ScBi2Se4Cl (C2/m)

ScBi2Se4Cl was modelled from ScBi2S4Cl (C2/m; itself a constructed crystal) by replacing S by Se.

PBEsol: plane-wave DFT (VASP), gave the structure
HSE06: hybrid DFT (VASP), at the PBEsol geometry
r2SCAN: meta-GGA DFT (GPAW), at the PBEsol geometry
rMS-RPBEl: meta-GGA DFT (VASP), at the PBEsol geometry

Computing times, on virtual CPUs of a shared Intel Xeon server
Method | k-points | One run
PBEsol (VASP) | 7×7×7 | not given
r2SCAN (GPAW) | 7×7×7 | 17 min on 8 CPUs
rMS-RPBEl (VASP) | 7×7×7 | not given
HSE06 (VASP) | 4×4×4 | not given
One run is the wall time to compute the 8-atom cell from scratch, at fixed geometry with those k-points, plus any analysis of its bands, orbitals and charges, which differs between methods.

Spin-orbit coupling is left out of the properties listed below, though the crystal holds Bi. rMS-RPBEl is a regularised meta-GGA “made simple”, meant for molecules on metals. rMS-RPBEl typically makes a semiconductor's gap 0.8 eV too narrow.

data_ScBi2Se4Cl
_symmetry_space_group_name_H-M 'C2/m'
_symmetry_Int_Tables_number 12
_cell_length_a 12.69
_cell_length_b 3.961
_cell_length_c 8.81
_cell_angle_alpha 90
_cell_angle_beta 115.8
_cell_angle_gamma 90
loop_
_atom_site_label
_atom_site_fract_x
_atom_site_fract_y
_atom_site_fract_z
Se1 0.1556 0 0.3231
Se2 0.3793 0 0.0624
Cl1 0 0.5 0.5
Sc1 0 0 0
Bi1 0.2064 0 0.7227

Sc has 6 Se at 2.67 to 2.70 Å; Bi has 2 Cl at 3.19 and 6 Se at 2.79 to 3.29 Å.

Property | Method and value
Band gap (eV) | PBEsol gives 0.95, HSE06 gives 1.77, r2SCAN gives 1.42, rMS-RPBEl gives 1.26
Formation energy (eV/atom) | PBEsol gives −0.892
Volume per atom (Å³) | PBEsol gives 24.92
Harmonic-mean electron mass (m_e) | PBEsol gives 0.197
Harmonic-mean hole mass (m_e) | PBEsol gives 0.48

In PBEsol the gap is indirect; the valence edge is mainly Se p; the conduction edge is mainly Bi p. The machine-learned potential PET-OMat-S has no result, as it relaxes the crystal to another structure.